Relaxed structures: Im-3m Nb(110) on Pnma YScO3(100)

11 cells of Nb(110) on 2 of YScO3(100), with [1-13] along [001]; the film is strained by +2.1% and −0.8% in the plane and −1.1% along its normal. The learned potential PET-MAD placed the film on the substrate, for up to three pairs of terminations. DFT then relaxed up to 6 Å on each side of the interface, with the rest of the substrate held and the rest of the film rigid, and the same atoms of each slab alone.

The interface (Nb55O84Sc28Y28), relaxed in r2SCAN+rVV10:
195
Lattice="5.4169 0 0 0 15.7767 0 0 0 43.2" pbc="T T F"
O 3.432 0.138 6.688
O 3.432 3.809 6.687
O 3.432 8.026 6.688
O 3.432 11.697 6.687
O 0.574 1.974 7.135
O 0.574 9.863 7.135
Y 2.796 5.918 7.361
Y 2.796 13.806 7.361
Sc 5.248 0.116 7.544
Sc 5.247 3.831 7.543
Sc 5.248 8.004 7.544
Sc 5.247 11.719 7.543
Y 2.654 1.975 7.698
O 4.911 5.918 7.698
Y 2.654 9.864 7.698
O 4.911 13.807 7.698
O 1.573 4.487 8.643
O 1.574 7.346 8.643
O 1.573 12.375 8.643
O 1.574 15.235 8.643
O 4.4 0.506 9.292
O 4.399 3.435 9.29
O 4.4 8.395 9.292
O 4.399 11.324 9.29
O 1.989 1.973 9.965
Y 0.148 5.917 9.959
O 1.989 9.861 9.965
Y 0.148 13.806 9.959
Sc 2.673 0.02 10.328
Sc 2.672 3.925 10.328
Sc 2.673 7.908 10.328
Sc 2.672 11.813 10.328
O 3.386 5.917 10.575
O 3.386 13.805 10.575
Y 5.303 1.973 10.719
Y 5.303 9.861 10.719
O 1.044 4.484 11.473
O 1.046 7.349 11.474
O 1.044 12.373 11.473
O 1.046 15.237 11.474
O 3.734 0.532 12.085
O 3.734 3.413 12.085
O 3.734 8.42 12.085
O 3.734 11.301 12.085
Y 2.606 5.916 12.822
Y 2.606 13.805 12.822
O 0.702 1.972 12.86
O 0.702 9.86 12.86
Sc 0 0 13.186
Sc 0 3.944 13.186
Sc 0 7.888 13.186
Sc 0 11.832 13.186
O 4.715 5.916 13.512
O 4.715 13.805 13.512
Y 2.811 1.972 13.55
Y 2.811 9.86 13.55
O 1.683 4.476 14.288
O 1.683 7.357 14.288
O 1.683 12.364 14.288
O 1.683 15.245 14.288
O 4.392 0.532 14.942
O 4.392 3.413 14.942
O 4.392 8.42 14.942
O 4.392 11.301 14.942
O 2.006 1.972 15.718
Y 0.102 5.916 15.68
O 2.006 9.86 15.718
Y 0.102 13.805 15.68
Sc 2.708 0 16.044
Sc 2.708 3.944 16.044
Sc 2.708 7.888 16.044
Sc 2.708 11.832 16.044
Y 5.314 1.972 16.407
O 3.41 5.916 16.37
Y 5.314 9.86 16.407
O 3.41 13.805 16.37
O 1.025 4.476 17.145
O 1.025 7.357 17.145
O 1.025 12.364 17.145
O 1.025 15.245 17.145
O 3.734 0.532 17.799
O 3.734 3.413 17.799
O 3.734 8.42 17.799
O 3.734 11.301 17.799
Y 2.606 5.916 18.537
Y 2.606 13.805 18.537
O 0.702 1.972 18.575
O 0.702 9.86 18.575
Sc 0 0 18.901
Sc 0 3.944 18.901
Sc 0 7.888 18.901
Sc 0 11.832 18.901
O 4.715 5.916 19.227
O 4.715 13.805 19.227
Y 2.811 1.972 19.265
Y 2.811 9.86 19.265
O 1.683 4.476 20.003
O 1.683 7.357 20.003
O 1.683 12.364 20.003
O 1.683 15.245 20.003
O 4.377 0.548 20.636
O 4.393 8.384 20.649
O 4.357 11.279 20.581
O 4.389 3.44 20.679
Y 0.116 5.916 21.395
Y 0.121 13.804 21.386
O 2.022 1.984 21.472
O 2.041 9.838 21.458
Sc 2.719 7.876 21.745
Sc 2.721 11.845 21.734
Sc 2.715 15.767 21.739
Sc 2.706 3.959 21.794
Y 5.308 1.973 22.122
O 3.439 5.908 22.094
Y 5.304 9.88 22.059
O 3.425 13.809 22.08
O 1.024 12.345 22.772
O 1.028 4.527 22.933
O 1.076 7.292 22.945
O 1.032 15.259 22.853
O 3.86 11.25 23.362
O 3.755 0.48 23.492
O 3.782 8.285 23.504
O 3.716 3.521 23.589
O 0.59 2.026 24.241
Y 2.641 6.029 24.229
O 0.632 9.813 24.16
Y 2.633 13.839 24.239
Sc 0.042 11.799 24.595
Sc 5.392 15.698 24.618
Sc 5.398 3.973 24.694
Sc 0.032 7.953 24.694
Y 2.727 9.9 24.725
Y 2.669 1.891 24.851
O 4.814 13.738 24.967
O 1.942 12.053 25.25
O 4.579 6.063 25.48
O 1.758 15.481 25.596
O 1.925 7.682 25.749
O 1.75 4.646 25.806
Nb 3.565 4.728 27.234
Nb 0.861 6.172 27.207
Nb 3.72 7.639 27.228
Nb 4.908 13.391 27.246
Nb 2.061 11.972 27.283
Nb 2.847 15.001 27.396
Nb 0.512 0.567 27.481
Nb 0.879 3.368 27.463
Nb 1.321 9.07 27.486
Nb 4.406 10.476 27.51
Nb 3.526 1.966 27.697
Nb 5.008 5.547 29.633
Nb 2.511 6.95 29.618
Nb 1.185 14.102 29.634
Nb 1.763 1.214 29.748
Nb 2.143 4.137 29.669
Nb 0.01 8.361 29.676
Nb 2.983 9.821 29.684
Nb 0.567 11.272 29.699
Nb 3.579 12.709 29.684
Nb 4.231 15.55 29.738
Nb 4.699 2.703 29.767
Nb 0.148 0.519 31.986
Nb 3.103 1.953 31.986
Nb 0.641 3.387 31.986
Nb 3.595 4.822 31.986
Nb 1.133 6.256 31.986
Nb 4.088 7.69 31.986
Nb 1.626 9.124 31.986
Nb 4.58 10.559 31.986
Nb 2.118 11.993 31.986
Nb 5.073 13.427 31.986
Nb 2.611 14.861 31.986
Nb 1.622 1.237 34.31
Nb 4.576 2.671 34.31
Nb 2.114 4.106 34.31
Nb 5.069 5.54 34.31
Nb 2.607 6.974 34.31
Nb 0.144 8.408 34.31
Nb 3.099 9.843 34.31
Nb 0.637 11.277 34.31
Nb 3.591 12.711 34.31
Nb 1.129 14.145 34.31
Nb 4.084 15.58 34.31
Nb 0.14 0.515 36.514
Nb 3.095 1.949 36.514
Nb 0.633 3.383 36.514
Nb 3.587 4.818 36.514
Nb 1.125 6.252 36.514
Nb 4.08 7.686 36.514
Nb 1.617 9.12 36.514
Nb 4.572 10.555 36.514
Nb 2.11 11.989 36.514
Nb 5.065 13.423 36.514
Nb 2.602 14.857 36.514

The strained slab of Im-3m Nb(110) alone (Nb55), relaxed in r2SCAN+rVV10:
55
Lattice="5.4169 0 0 0 15.7767 0 0 0 22.4" pbc="T T F"
Nb 0.099 0.562 6.675
Nb 3.053 1.995 6.673
Nb 0.594 3.43 6.671
Nb 3.547 4.863 6.676
Nb 1.084 6.298 6.674
Nb 4.041 7.733 6.676
Nb 1.577 9.168 6.675
Nb 4.533 10.601 6.674
Nb 2.07 12.035 6.675
Nb 5.024 13.468 6.673
Nb 2.561 14.904 6.673
Nb 1.583 1.284 8.878
Nb 4.539 2.718 8.879
Nb 2.077 4.153 8.877
Nb 5.03 5.587 8.878
Nb 2.569 7.021 8.879
Nb 0.108 8.456 8.879
Nb 3.063 9.89 8.879
Nb 0.6 11.325 8.878
Nb 3.553 12.759 8.878
Nb 1.092 14.194 8.877
Nb 4.046 15.627 8.878
Nb 0.114 0.567 11.201
Nb 3.068 2.002 11.201
Nb 0.606 3.436 11.201
Nb 3.561 4.87 11.201
Nb 1.098 6.304 11.201
Nb 4.053 7.739 11.201
Nb 1.591 9.173 11.201
Nb 4.545 10.607 11.201
Nb 2.083 12.041 11.201
Nb 5.038 13.476 11.201
Nb 2.576 14.91 11.201
Nb 1.587 1.286 13.525
Nb 4.542 2.72 13.525
Nb 2.079 4.154 13.525
Nb 5.034 5.588 13.525
Nb 2.572 7.023 13.525
Nb 0.11 8.457 13.525
Nb 3.064 9.891 13.525
Nb 0.602 11.325 13.525
Nb 3.557 12.76 13.525
Nb 1.095 14.194 13.525
Nb 4.049 15.628 13.525
Nb 0.105 0.563 15.729
Nb 3.06 1.998 15.729
Nb 0.598 3.432 15.729
Nb 3.553 4.866 15.729
Nb 1.09 6.3 15.729
Nb 4.045 7.735 15.729
Nb 1.583 9.169 15.729
Nb 4.537 10.603 15.729
Nb 2.075 12.037 15.729
Nb 5.03 13.472 15.729
Nb 2.568 14.906 15.729
